Relaxed point defects in Ag2SnHgSe2Te2 (C2)

Each is one defect in a periodic cell, named by the atoms that it adds and removes. Nearby atoms may have rearranged, and its site needn't be the most stable one. Unless it was free, the lattice is the bulk crystal's, which may come from another functional.

One Se vacancy (Ag12Hg6Se11Sn6Te12, charge -2), loosely relaxed in r2SCAN+rVV10:
47
Lattice="-4.5341 6.1384 8.9968 -4.5341 -6.1384 8.9968 8.7545 0 8.8387" pbc="T T T"
Se -2.17 1.32 4.449
Sn -0.026 -0.15 4.498
Te -0.297 -1.931 6.555
Ag -2.142 2.716 6.693
Ag -0.184 -0.111 8.623
Ag 8.279 -0.141 8.71
Sn 4.258 -0.072 8.834
Se 2.094 1.326 8.82
Hg -3.087 -4.223 8.9
Se -2.36 1.405 8.963
Hg 2.22 -3.235 10.992
Te -0.153 -1.673 10.993
Te 0.088 4.532 10.966
Te 4.535 -1.647 11.111
Ag 2.07 2.605 11.12
Te -4.626 4.485 11.138
Hg -2.213 3.042 11.205
Te -4.517 -1.462 11.264
Ag -2.392 -3.184 11.493
Se 2.16 -4.747 13.288
Sn -0.177 -0.093 13.32
Se 1.999 1.307 13.402
Se -2.271 1.406 13.387
Se -2.421 -4.821 13.475
Ag 4.245 -0.137 13.456
Ag -4.782 0.215 13.466
Ag 2.338 -3.269 15.473
Te -0.299 4.53 15.514
Te 4.412 4.474 15.534
Te 4.641 -1.82 15.609
Te 0.029 -1.734 15.551
Hg 2.015 3.001 15.596
Hg -2.427 -3.086 15.704
Te -4.671 -1.508 15.655
Ag -2.496 2.816 15.696
Sn 4.271 -0.072 17.666
Se 1.757 -4.614 17.774
Ag -0.038 -0.099 17.81
Se -2.251 1.319 17.843
Se 2.147 1.409 17.798
Sn -4.779 0.386 17.864
Hg 2.03 -3.192 20.149
Te -0.338 -1.691 20.06
Ag 2.089 2.529 20.203
Ag -4.637 -0.054 22.22
Sn -0.204 -0.004 22.271
Se 1.741 1.592 22.601

One Te vacancy (Ag12Hg6Se12Sn6Te11, charge -2), relaxed in r2SCAN+rVV10:
47
Lattice="-4.5341 6.1384 8.9968 -4.5341 -6.1384 8.9968 8.7545 0 8.8387" pbc="T T T"
Se -2.142 1.345 4.346
Sn -0.023 -0.162 4.357
Te -0.032 -1.613 6.749
Ag -2.248 2.531 6.693
Hg -2.328 -3.255 6.793
Sn 4.278 -0.089 8.836
Se -2.366 -4.82 8.911
Ag -0.362 0.13 8.937
Se 2.149 1.355 8.875
Se -2.575 1.566 9.097
Ag -4.587 5.937 9.195
Hg 2.08 -3.088 10.795
Ag -2.514 -3.379 11.084
Te 4.484 -1.677 11.106
Te -0.285 -1.642 11.138
Hg -0.517 3.222 11.154
Te -4.591 -1.552 11.328
Ag 2.128 2.434 11.283
Te -4.059 4.212 11.3
Se -2.275 1.453 13.127
Se 2.097 -4.732 13.15
Se -2.464 -4.733 13.4
Ag 4.342 -0.063 13.375
Sn -0.264 -0.09 13.463
Se 1.968 1.231 13.571
Ag -4.517 0.133 13.698
Ag -0.115 -5.888 13.801
Ag -2.74 2.426 15.447
Ag 1.922 -3.555 15.504
Hg -2.656 -3.117 15.617
Te 4.07 -1.699 15.591
Te -0.474 4.368 15.607
Te 4.358 4.431 15.601
Te -0.185 -1.75 15.688
Hg 1.961 3.014 15.682
Te -4.86 -1.53 15.913
Se 1.938 -4.845 17.817
Ag -0.282 0.021 17.846
Sn 4.198 -0.03 17.825
Se -2.566 1.354 17.797
Se 2.021 1.371 17.877
Sn -4.731 -0.164 18.52
Hg 1.86 -3.125 19.973
Te -0.547 -1.67 20.067
Ag 2.278 2.906 20.055
Sn -0.315 -0.068 22.347
Se 1.813 1.397 22.267

One Te vacancy (Ag12Hg6Se12Sn6Te11, charge -1, atomic moments summing to 0.7 μB), relaxed in r2SCAN+rVV10:
47
Lattice="-4.5341 6.1384 8.9968 -4.5341 -6.1384 8.9968 8.7545 0 8.8387" pbc="T T T"
Sn -0.031 -0.182 4.376
Se -2.163 1.304 4.358
Ag -2.271 2.569 6.654
Hg -2.329 -3.262 6.792
Te -0.026 -1.643 6.766
Se -2.313 -4.88 8.944
Sn 4.273 -0.07 8.9
Ag -0.395 0.095 8.935
Se 2.1 1.347 8.868
Se -2.549 1.589 9.068
Ag -4.596 5.937 9.199
Hg 2.068 -3.121 10.874
Ag -2.479 -3.409 11.094
Te 4.468 -1.7 11.142
Te -0.282 -1.648 11.135
Ag 2.025 2.48 11.224
Hg -0.716 3.417 11.16
Te -4.55 -1.574 11.299
Te -4.102 4.209 11.312
Se -2.2 1.538 13.124
Se 2.104 -4.759 13.181
Se -2.476 -4.749 13.406
Sn -0.238 -0.08 13.437
Ag 4.282 -0.054 13.397
Se 1.949 1.312 13.521
Ag -4.491 0.203 13.551
Ag -0.129 -5.843 13.88
Ag 1.904 -3.555 15.515
Ag -2.65 2.478 15.492
Hg -2.579 -3.153 15.635
Te 4.072 -1.719 15.602
Te 4.365 4.44 15.631
Te -0.159 -1.704 15.694
Te -4.813 -1.545 15.714
Hg 1.975 3.015 15.71
Te -0.449 4.386 15.66
Se 1.938 -4.836 17.836
Sn 4.222 -0.026 17.814
Se -2.594 1.296 17.838
Ag -0.279 0.013 17.902
Se 2.028 1.358 17.878
Sn -4.722 -0.29 18.273
Hg 1.894 -3.157 20.013
Te -0.518 -1.698 20.092
Ag 2.243 2.868 20.055
Se 1.819 1.391 22.291
Sn -0.303 -0.091 22.362

One Ag vacancy (Ag11Hg6Se12Sn6Te12, charge -1), relaxed in r2SCAN+rVV10:
47
Lattice="-4.5341 6.1384 8.9968 -4.5341 -6.1384 8.9968 8.7545 0 8.8387" pbc="T T T"
Sn -0.056 -0.097 4.438
Se -2.198 1.355 4.469
Hg -2.309 -3.255 6.656
Te 0.027 -1.681 6.736
Ag -2.306 2.667 6.742
Se -2.258 -4.803 8.925
Sn 4.353 -0.117 8.931
Se 2.22 1.351 8.903
Ag -0.107 -0.012 8.951
Se -2.38 1.365 9.016
Ag -4.545 6.036 9.152
Te 4.705 -1.884 11.047
Ag -2.344 -3.465 11.184
Hg 2.236 -3.06 11.228
Te -0.183 -1.686 11.163
Ag 2.094 2.673 11.184
Hg -2.475 3.069 11.173
Te -0.048 4.437 11.176
Te -4.423 -1.629 11.253
Te -4.913 4.317 11.297
Ag 4.272 -0.131 13.165
Se 2.129 -4.779 13.352
Sn -0.162 -0.067 13.417
Ag -4.735 0.12 13.435
Se 2.021 1.325 13.433
Se -2.293 1.371 13.37
Ag -0.171 6.129 13.39
Se -2.459 -4.766 13.47
Te 4.142 -1.635 15.54
Ag 2.027 -3.472 15.624
Te -4.738 -1.613 15.632
Te -0.285 4.481 15.609
Te 4.347 4.481 15.643
Hg -2.415 -3.15 15.706
Te -0.062 -1.639 15.711
Ag -2.405 2.637 15.67
Hg 2.013 2.877 15.72
Sn 4.193 -0.031 17.806
Se 1.943 -4.771 17.902
Sn -4.615 -0.059 17.933
Ag -0.071 0.123 17.896
Se -2.484 1.378 17.976
Se 2.18 1.538 18.035
Hg 1.977 -3.15 20.122
Te -0.356 -1.611 20.087
Se 1.784 1.543 22.16
Sn -0.227 -0.037 22.385

One Hg vacancy (Ag12Hg5Se12Sn6Te12, charge -2), loosely relaxed in r2SCAN+rVV10:
47
Lattice="-4.5341 6.1384 8.9968 -4.5341 -6.1384 8.9968 8.7545 0 8.8387" pbc="T T T"
Se -2.065 1.627 4.211
Sn -0.128 0.008 4.495
Ag -2.38 2.544 6.616
Hg -2.371 -3.216 6.74
Te 0.01 -1.695 6.712
Sn 4.38 -0.031 8.844
Ag -0.115 -0.035 8.94
Se 2.183 1.346 8.893
Se -2.246 -4.751 9.004
Se -2.383 1.394 8.986
Sn -4.481 -0.142 9.069
Te -4.865 -1.892 11.124
Ag 2.318 2.824 11.118
Hg 2.087 -3.133 11.158
Te -0.293 -1.683 11.176
Te 4.42 -1.613 11.154
Hg -2.333 3.016 11.229
Te -4.662 4.538 11.196
Te 0.068 4.451 11.17
Ag -2.563 -3.32 11.267
Se 2.165 -4.779 13.347
Ag -4.592 -0.166 13.262
Sn -0.138 -0.07 13.436
Ag 4.492 0.184 13.375
Se -2.324 1.317 13.376
Se 2 1.381 13.373
Ag -0.142 6.122 13.41
Se -2.431 -4.795 13.475
Te 4.121 -1.586 15.503
Te -4.767 -1.658 15.643
Te -0.28 4.432 15.615
Ag 2.091 -3.586 15.692
Hg -2.41 -3.168 15.69
Te -0.024 -1.688 15.7
Ag -2.426 2.622 15.675
Hg 2.091 2.916 15.677
Te 4.384 4.525 15.684
Ag 4.005 -5.98 17.817
Se 2.094 1.291 17.844
Sn -4.645 -0.063 17.914
Se -2.45 1.318 17.964
Se 1.798 -4.571 18.072
Ag -0.225 -0.195 18.096
Ag 1.98 2.676 20.091
Te 0.11 -1.906 20.238
Sn -0.261 -0.162 22.281
Se 1.879 1.327 22.363

One Sn vacancy (Ag12Hg6Se12Sn5Te12, charge -4), loosely relaxed in r2SCAN+rVV10:
47
Lattice="-4.5341 6.1384 8.9968 -4.5341 -6.1384 8.9968 8.7545 0 8.8387" pbc="T T T"
Sn -0.018 -0.17 4.518
Se -2.236 1.189 4.594
Hg -2.858 -3.194 6.15
Te -0.136 -1.839 6.701
Ag -2.199 2.63 6.892
Se -2.214 -4.619 8.843
Ag -0.262 0.041 8.804
Sn 4.412 0.012 8.863
Se 2.149 1.297 8.87
Ag -4.518 -6.101 8.99
Se -2.562 1.157 8.959
Hg -2.252 2.902 10.752
Te -4.511 -1.387 10.856
Hg 2.08 -3.106 11.142
Te -0.306 -1.674 11.131
Ag -2.676 -3.375 11.183
Te 4.461 -1.61 11.153
Ag 2.073 2.644 11.154
Te -4.658 4.435 11.209
Te 0.002 4.53 11.187
Ag -4.275 -0.171 13.251
Ag -0.151 -6.03 13.379
Se 2.195 -4.715 13.376
Sn -0.167 -0.053 13.408
Se -2.189 1.51 13.375
Se -2.484 -4.739 13.469
Ag 3.976 -0.241 13.516
Se 1.902 1.448 13.484
Ag 2.336 -3.277 15.645
Te -4.738 -1.567 15.613
Te 4.308 4.401 15.628
Te -0.244 4.548 15.592
Hg -2.431 -3.131 15.743
Te -0.04 -1.689 15.67
Ag -2.396 2.734 15.722
Te 4.237 -1.357 15.96
Hg 1.865 2.83 16.21
Se 1.935 -4.638 17.939
Sn -4.688 0.019 17.929
Se 2.368 1.019 17.897
Ag -0.043 0.099 18.011
Se -2.426 1.331 17.962
Ag 1.845 2.536 19.909
Te -0.213 -1.827 20.102
Hg 2.448 -3.085 20.675
Se 1.923 1.129 22.22
Sn -0.32 -0.202 22.324

One Sn vacancy (Ag12Hg6Se12Sn5Te12, charge -3, atomic moments summing to 0.7 μB), relaxed in r2SCAN+rVV10:
47
Lattice="-4.5341 6.1384 8.9968 -4.5341 -6.1384 8.9968 8.7545 0 8.8387" pbc="T T T"
Sn -0.042 -0.138 4.469
Se -2.207 1.298 4.52
Hg -2.67 -3.118 6.494
Te -0.064 -1.784 6.699
Ag -2.187 2.669 6.838
Se -2.235 -4.674 8.908
Ag -0.165 0.024 8.857
Sn 4.381 -0.044 8.92
Se -2.461 1.185 8.904
Se 2.186 1.331 8.903
Ag -4.524 -6.118 8.991
Te -4.441 -1.381 10.734
Hg -2.311 2.857 10.818
Hg 2.06 -3.138 11.13
Te -0.298 -1.678 11.127
Ag -2.626 -3.362 11.199
Te 4.436 -1.645 11.229
Ag 2.094 2.671 11.19
Te -4.676 4.413 11.197
Te -0.016 4.505 11.182
Ag -4.438 -0.108 13.189
Se -2.237 1.435 13.32
Ag -0.129 -6.094 13.4
Se -2.465 -4.769 13.441
Se 2.169 -4.726 13.381
Sn -0.153 -0.073 13.398
Se 1.931 1.419 13.499
Ag 4.132 -0.107 13.569
Te -4.69 -1.557 15.562
Te 4.34 4.392 15.64
Te -0.265 4.513 15.626
Ag 2.186 -3.389 15.663
Hg -2.41 -3.182 15.707
Te -0.057 -1.674 15.685
Ag -2.392 2.679 15.651
Te 4.085 -1.43 15.995
Hg 1.945 2.829 16.098
Se 1.931 -4.702 17.947
Sn -4.685 -0.032 17.912
Se 2.266 1.066 17.879
Se -2.475 1.343 17.938
Ag -0.126 0.082 17.974
Ag 1.879 2.536 19.947
Te -0.25 -1.751 20.125
Hg 2.369 -3.048 20.41
Se 1.897 1.269 22.315
Sn -0.288 -0.148 22.379

One interstitial Se atom (Ag12Hg6Se13Sn6Te12, charge -2), relaxed in r2SCAN+rVV10:
49
Lattice="-4.5341 6.1384 8.9968 -4.5341 -6.1384 8.9968 8.7545 0 8.8387" pbc="T T T"
Se -1.717 -0.127 3.697
Sn -0.171 0.718 5.607
Te 0.521 -1.896 6.585
Hg -1.967 -2.887 6.881
Ag -2.109 2.438 6.858
Ag 8.487 0.031 8.644
Se -2.327 -4.769 8.842
Sn 4.288 -0.14 8.845
Se 2.234 1.382 8.798
Ag 0.231 -0.369 8.865
Se -2.325 0.996 9.019
Te 4.51 -1.899 11.009
Ag 2.228 2.73 11.057
Te -0.118 4.24 11.057
Te -4.412 4.648 11.069
Ag -2.524 -3.751 11.223
Te -4.527 -1.799 11.246
Te -0.412 -1.73 11.153
Hg -2.567 2.657 11.182
Hg 2.023 -3.002 11.409
Ag 3.636 -0.366 13.15
Ag -0.164 5.891 13.245
Se 1.798 1.457 13.328
Se 2.017 -4.827 13.425
Ag -4.958 -0.083 13.428
Sn -0.269 -0.057 13.35
Se 5.469 1.685 13.423
Se -2.278 -4.845 13.533
Se -2.473 1.196 13.498
Hg -2.15 -3.046 15.475
Te 4.213 -1.827 15.475
Te 4.656 4.594 15.49
Te 0.18 -1.597 15.623
Te -0.136 4.35 15.57
Te -4.647 -1.715 15.673
Hg 2.372 3.094 15.655
Ag 2.184 -3.714 15.775
Ag -1.933 2.236 15.858
Ag -0.38 0.321 17.518
Sn 4.174 -0.236 17.749
Se 2.138 1.333 17.687
Sn -4.753 -0.111 17.94
Se 1.774 -4.715 18.084
Se -2.695 1.405 18.186
Te -0.469 -1.316 19.838
Ag 2.461 2.675 19.932
Hg 1.72 -2.912 20.452
Sn -0.26 0.073 22.225
Se 1.805 1.609 22.269

One interstitial Se atom (Ag12Hg6Se13Sn6Te12, charge -1, atomic moments summing to 0.7 μB), relaxed in r2SCAN+rVV10:
49
Lattice="-4.5341 6.1384 8.9968 -4.5341 -6.1384 8.9968 8.7545 0 8.8387" pbc="T T T"
Se -1.666 -0.131 3.612
Sn -0.126 0.655 5.559
Te 0.486 -1.941 6.614
Ag -2.038 2.46 6.717
Hg -2.01 -2.862 6.919
Ag 0.111 -0.279 8.824
Se 2.224 1.381 8.758
Se -2.338 -4.781 8.892
Sn -4.494 -0.16 8.939
Sn 4.278 -0.14 8.891
Se -2.284 1.149 8.992
Ag 2.19 2.617 11.047
Te -4.675 4.333 10.999
Te 4.422 -1.846 11.097
Te -0.408 -1.694 11.142
Ag -2.49 -3.652 11.242
Te -4.52 -1.757 11.244
Hg -2.412 2.851 11.232
Te -0.039 4.319 11.158
Hg 1.961 -3.036 11.406
Ag 3.692 -0.242 13.241
Se 5.572 1.735 13.284
Se 2.082 -4.827 13.437
Ag -4.886 -0.051 13.418
Sn -0.283 -0.052 13.36
Se 1.751 1.495 13.367
Ag -0.112 5.939 13.382
Se -2.263 -4.839 13.524
Se -2.47 1.245 13.456
Hg -2.117 -3.056 15.474
Te 4.225 -1.765 15.517
Te 4.67 4.52 15.496
Hg 2.313 3.177 15.629
Te -0.204 4.332 15.641
Ag 2.134 -3.603 15.732
Te -4.602 -1.696 15.669
Te 0.16 -1.559 15.651
Ag -1.975 2.165 15.85
Ag -0.339 0.308 17.64
Se 2.164 1.327 17.618
Ag 4.105 6.07 17.729
Se 1.862 -4.811 17.981
Sn -4.766 -0.12 17.964
Se -2.701 1.392 18.187
Te -0.501 -1.402 19.861
Ag 2.075 2.438 19.95
Hg 1.761 -2.995 20.11
Sn -0.234 0.001 22.245
Se 1.801 1.546 22.362

One interstitial Te atom (Ag12Hg6Se12Sn6Te13, charge -2), relaxed in r2SCAN+rVV10:
49
Lattice="-4.5341 6.1384 8.9968 -4.5341 -6.1384 8.9968 8.7545 0 8.8387" pbc="T T T"
Sn 0.264 -0.017 4.571
Se -1.467 1.893 4.687
Te 0.179 -1.776 6.716
Hg -2.347 -3.22 6.952
Ag -1.957 2.273 7.228
Ag -0.287 0.131 8.672
Sn 4.738 0.043 8.845
Se 2.205 1.129 8.77
Se -2.281 -4.916 8.985
Sn -4.558 -0.162 9.078
Se -2.479 1.325 9.504
Te 4.003 -2.281 10.638
Ag 2.097 2.354 11.031
Te -0.344 -1.56 11.072
Te 0.07 4.329 11.098
Ag -2.414 -3.436 11.184
Te -4.644 -1.825 11.275
Te -4.961 4.65 11.27
Hg -2.512 3.44 11.406
Hg 1.65 -3.32 11.832
Te 5.604 0.592 11.954
Ag 3.237 -0.809 12.831
Ag -0.008 5.894 13.333
Se -2.113 -4.778 13.445
Ag -4.595 -0.083 13.403
Sn -0.429 0.02 13.365
Se 1.769 1.316 13.413
Se -2.494 1.503 13.465
Se -6.839 1.327 13.664
Se 2.228 -4.977 13.768
Ag 2.607 -2.598 15.103
Te 4.783 -0.996 15.313
Te -4.609 -1.781 15.62
Te 0.025 -1.579 15.597
Te 4.643 4.205 15.568
Te -0.254 4.359 15.593
Hg 2.126 3.067 15.732
Hg -2.196 -3.251 15.845
Ag -2.214 2.464 15.898
Se 2.486 -4.322 17.14
Ag 4.114 5.989 17.677
Ag -0.312 0.167 17.779
Sn -4.592 -0.128 17.859
Se 2.126 1.36 17.896
Se -2.618 1.453 18.214
Hg 1.688 -3.131 19.278
Te -0.524 -1.588 19.983
Ag 1.82 2.612 20.238
Sn -0.137 -0.204 22.363

One interstitial Te atom (Ag12Hg6Se12Sn6Te13, charge -1, atomic moments summing to 0.7 μB), relaxed in r2SCAN+rVV10:
49
Lattice="-4.5341 6.1384 8.9968 -4.5341 -6.1384 8.9968 8.7545 0 8.8387" pbc="T T T"
Sn 0.289 0.004 4.572
Se -1.441 1.919 4.689
Te 0.14 -1.719 6.74
Hg -2.32 -3.262 6.95
Ag -1.963 2.28 7.219
Ag -0.217 0.164 8.723
Sn 4.659 -0.036 8.798
Se 2.288 1.184 8.766
Se -2.259 -4.912 9.011
Sn -4.554 -0.159 9.098
Se -2.467 1.327 9.495
Te 4.101 -2.199 10.701
Ag 2.08 2.366 11.043
Te -0.384 -1.509 11.074
Te 0.07 4.335 11.111
Ag -2.413 -3.421 11.203
Te -4.691 -1.886 11.245
Te -4.927 4.674 11.276
Hg -2.51 3.411 11.401
Hg 1.614 -3.3 11.667
Te 5.588 0.582 12.056
Ag 3.179 -0.831 12.898
Ag 0.079 5.913 13.347
Se -2.063 -4.787 13.44
Ag -4.61 -0.148 13.381
Sn -0.432 0.041 13.396
Se 1.769 1.336 13.426
Se -2.527 1.485 13.463
Se 2.268 -4.892 13.645
Se -6.812 1.327 13.647
Ag 2.56 -2.655 15.147
Te 4.743 -1.077 15.36
Te 0.02 -1.56 15.619
Te 4.659 4.234 15.565
Te -0.228 4.344 15.57
Te -4.607 -1.775 15.655
Hg 2.173 3.045 15.728
Hg -2.198 -3.237 15.753
Ag -2.294 2.542 15.848
Se 2.244 -4.499 17.126
Ag 4.115 6.008 17.673
Ag -0.289 0.159 17.816
Sn -4.578 -0.125 17.883
Se 2.128 1.365 17.892
Se -2.596 1.468 18.165
Hg 1.627 -3.192 19.305
Te -0.537 -1.593 19.991
Ag 1.919 2.606 20.226
Sn -0.118 -0.192 22.348

One interstitial Te atom (Ag12Hg6Se12Sn6Te13, charge -3, atomic moments summing to 0.7 μB), loosely relaxed in r2SCAN+rVV10:
49
Lattice="-4.5341 6.1384 8.9968 -4.5341 -6.1384 8.9968 8.7545 0 8.8387" pbc="T T T"
Sn 0.29 0.04 4.574
Se -1.472 1.926 4.659
Te 0.148 -1.734 6.701
Hg -2.379 -3.21 6.896
Ag -1.986 2.218 7.216
Ag -0.357 0.202 8.614
Sn 4.75 0.07 8.72
Se 2.165 1.056 8.699
Ag -4.496 5.891 8.923
Se -2.228 -4.87 9.004
Sn -4.596 -0.169 9.139
Se -2.528 1.34 9.545
Te 4.061 -2.142 10.618
Te -0.378 -1.48 11.002
Ag 2.058 2.265 10.968
Te 0.103 4.33 11.113
Ag -2.414 -3.389 11.202
Te -4.7 -1.858 11.309
Te -4.963 4.635 11.329
Hg -2.494 3.482 11.416
Hg 1.617 -3.21 11.768
Te 5.603 0.493 12.034
Ag 3.176 -0.82 12.887
Ag -4.586 -0.12 13.43
Sn -0.425 0.024 13.354
Se 1.753 1.347 13.406
Se -2.503 1.489 13.44
Ag 0.011 5.884 13.381
Se -2.07 -4.751 13.451
Se 2.163 -4.871 13.656
Se -6.766 1.354 13.714
Ag 2.614 -2.609 15.104
Te 4.76 -0.94 15.357
Te 0.026 -1.556 15.601
Te 4.674 4.149 15.641
Te -0.27 4.271 15.568
Te -4.619 -1.777 15.677
Hg 2.164 3.086 15.796
Hg -2.186 -3.23 15.881
Ag -2.312 2.447 15.869
Se 2.733 -4.367 17.113
Ag -0.322 0.121 17.837
Sn -4.561 -0.101 17.897
Se 2.083 1.35 17.964
Se -2.579 1.489 18.22
Hg 1.654 -3.211 19.119
Te -0.538 -1.774 19.872
Ag 1.784 2.603 20.305
Sn -0.136 -0.219 22.321

One interstitial Ag atom (Ag13Hg6Se12Sn6Te12, charge +1), relaxed in r2SCAN+rVV10:
49
Lattice="-4.5341 6.1384 8.9968 -4.5341 -6.1384 8.9968 8.7545 0 8.8387" pbc="T T T"
Sn 0.038 -0.052 4.38
Se -2.083 1.449 4.378
Te 0.172 -1.764 6.623
Hg -2.298 -3.229 6.747
Ag -2.273 -0.2 6.711
Ag -2.307 2.658 6.738
Ag -0.223 0.001 8.779
Sn 4.293 -0.096 8.908
Se 2.147 1.328 8.858
Se -2.227 -4.76 8.953
Se -2.493 1.436 9.085
Te -0.264 -1.599 11.075
Te -4.68 4.463 11.145
Ag -2.305 -3.471 11.22
Hg 2.071 -3.063 11.17
Te 4.431 -1.622 11.217
Ag 2.071 2.532 11.151
Te 0.077 4.463 11.227
Te -4.431 -1.703 11.297
Hg -2.297 3.118 11.453
Se 2.158 -4.762 13.29
Ag -0.15 -6.107 13.404
Sn -0.12 -0.089 13.39
Se -2.304 1.288 13.407
Se 2.028 1.338 13.449
Se -2.393 -4.722 13.492
Ag -4.652 -0.031 13.49
Ag 4.377 0.012 13.495
Ag 1.838 -3.684 15.595
Hg 2.009 3.003 15.606
Te -0.32 4.499 15.609
Te 4.37 4.471 15.594
Hg -2.361 -3.123 15.745
Te -4.722 -1.673 15.697
Te -0.017 -1.654 15.676
Te 4.012 -1.735 15.661
Ag -2.216 2.48 15.705
Se 2.026 1.404 17.819
Se 1.935 -4.832 17.906
Sn 4.133 -0.055 17.919
Ag -0.255 0.029 17.875
Sn -4.636 -0.082 17.957
Ag -9.033 -0.003 17.956
Se -2.523 1.388 18.008
Hg 1.914 -3.014 19.896
Te -0.446 -1.654 20.065
Ag 1.932 2.675 20.083
Sn -0.253 -0.074 22.333
Se 1.877 1.385 22.349

One interstitial Hg atom (Ag12Hg7Se12Sn6Te12, charge +2), loosely relaxed in r2SCAN+rVV10:
49
Lattice="-4.5341 6.1384 8.9968 -4.5341 -6.1384 8.9968 8.7545 0 8.8387" pbc="T T T"
Sn -0.002 -0.066 4.52
Ag 4.273 -0.013 4.556
Se -2.14 1.374 4.56
Te 0.159 -1.687 6.752
Ag -2.197 2.645 6.834
Hg -2.201 -3.071 6.908
Se 2.272 1.407 8.827
Se -2.47 -4.83 8.929
Sn 4.347 -0.097 8.929
Sn -4.242 -0.111 9.041
Ag 0.084 -0.045 8.976
Se -2.146 1.355 9.084
Ag -2.363 -3.492 11.144
Te -0.204 -1.726 11.139
Ag 1.872 2.579 11.069
Te 4.589 -1.731 11.172
Hg -2.321 3.069 11.194
Te -4.413 -1.642 11.344
Te -4.69 4.456 11.285
Te 0.005 4.547 11.286
Hg 2.206 -2.951 11.694
Sn -0.163 -0.055 13.333
Ag 4.377 -0.029 13.342
Se 2.063 1.295 13.316
Se -2.262 1.405 13.372
Se -2.445 -4.699 13.468
Ag -4.585 0.095 13.504
Se 2.094 -4.834 13.558
Hg 1.92 3.182 15.177
Te 0.046 -1.666 15.624
Te 4.204 -1.611 15.592
Hg -2.404 -3.115 15.656
Te -4.729 -1.594 15.7
Ag -2.46 2.4 15.726
Te -0.441 4.405 15.696
Te 4.374 4.352 15.692
Ag 2.209 -3.481 15.788
Ag -1.407 0.028 17.015
Se 2.556 1.62 17.688
Ag 4.032 6.025 17.865
Se 1.903 -4.747 18.002
Sn -4.83 -0.047 18.01
Se -2.887 1.636 18.193
Hg 0.861 0.115 18.755
Hg 2.037 -3.208 20.227
Ag 2.075 2.482 20.161
Te -0.413 -1.689 20.267
Se 1.874 1.414 22.487
Sn -0.232 -0.027 22.574

One interstitial Sn atom (Ag12Hg6Se12Sn7Te12, charge +2), relaxed in r2SCAN+rVV10:
49
Lattice="-4.5341 6.1384 8.9968 -4.5341 -6.1384 8.9968 8.7545 0 8.8387" pbc="T T T"
Sn 0.394 0.13 4.407
Se -1.917 1.35 4.354
Ag -2.236 2.568 6.632
Te 0.127 -1.598 6.656
Hg -2.224 -3.154 7.182
Sn 4.354 0.008 8.769
Ag -0.097 0.125 8.793
Se 2.226 1.424 8.825
Sn -4.53 0.014 9.036
Se -2.387 1.413 8.962
Se -2.213 -4.916 9.066
Te 4.239 -1.789 10.925
Te -0.237 -1.496 11.028
Ag 2.082 2.642 11.1
Ag -2.261 -3.377 11.169
Hg 1.755 -3.367 11.209
Te -4.416 -1.667 11.238
Hg -2.361 2.935 11.207
Te -0.016 4.409 11.185
Te -4.618 4.568 11.196
Sn 6.254 -1.484 13.241
Ag 3.521 -0.482 13.263
Se 2.192 -4.808 13.38
Ag -4.68 0.013 13.409
Sn -0.248 -0.033 13.384
Se -2.382 1.378 13.395
Se 1.861 1.45 13.4
Ag -0.031 6.032 13.399
Se -2.069 -4.569 13.478
Hg 2.047 3.162 15.532
Ag 1.884 -3.509 15.594
Te -4.723 -1.677 15.604
Te -0.38 4.434 15.604
Te 4.48 4.428 15.55
Hg -2.311 -3.001 15.749
Te 4.101 -1.734 15.691
Te 0.013 -1.522 15.699
Ag -2.474 2.568 15.698
Se 2.145 1.5 17.737
Ag 4.174 6.082 17.715
Se 1.979 -4.758 17.866
Sn -4.567 -0.17 17.907
Ag -0.092 0.11 17.953
Se -2.474 1.326 17.965
Hg 1.953 -3.073 20.015
Te -0.384 -1.641 20.051
Ag 1.936 2.533 20.063
Sn -0.186 -0.075 22.32
Se 1.882 1.458 22.458

Se in place of one Ag atom (Ag11Hg6Se13Sn6Te12, charge +1), loosely relaxed in r2SCAN+rVV10:
48
Lattice="-4.5341 6.1384 8.9968 -4.5341 -6.1384 8.9968 8.7545 0 8.8387" pbc="T T T"
Se -2.218 1.403 4.486
Sn -0.094 -0.03 4.622
Hg -2.425 -3.193 6.608
Ag -2.504 2.829 6.655
Te -0.001 -1.803 6.759
Sn 4.234 -0.175 8.86
Ag -0.199 -0.037 8.891
Se 2.122 1.296 8.87
Se -2.431 1.37 8.857
Se -1.982 -4.645 9.047
Se -4.331 -5.688 9.706
Hg 2.081 -3.151 11.145
Te -0.259 -1.668 11.119
Ag 2.014 2.599 11.119
Hg -2.202 2.79 11.09
Te -4.45 -1.684 11.245
Te 4.431 -1.666 11.179
Te -0.014 4.477 11.247
Te -4.619 4.577 11.222
Ag -2.352 -3.455 11.437
Se 2.177 -4.755 13.31
Ag -0.1 -6.095 13.441
Sn -0.122 -0.11 13.389
Ag -4.56 -0.002 13.442
Ag 4.299 -0.015 13.42
Se 2.01 1.335 13.397
Se -2.268 1.355 13.375
Se -2.444 -4.831 13.606
Hg 2.091 3.068 15.467
Te -4.772 -1.658 15.646
Te -0.054 -1.726 15.643
Te 4.019 -1.725 15.567
Te -0.343 4.431 15.573
Te 4.295 4.706 15.613
Ag 1.964 -3.647 15.675
Ag -2.394 2.586 15.68
Hg -2.441 -3.137 15.758
Se 2.149 1.435 17.705
Sn 4.201 -0.106 17.813
Ag -0.074 0.02 17.812
Sn -4.51 -0.145 17.929
Se 1.863 -4.877 17.969
Se -2.408 1.335 17.951
Te -0.421 -1.69 19.958
Ag 1.904 2.615 19.972
Hg 1.933 -3.126 20.111
Sn -0.252 -0.11 22.22
Se 1.912 1.357 22.259
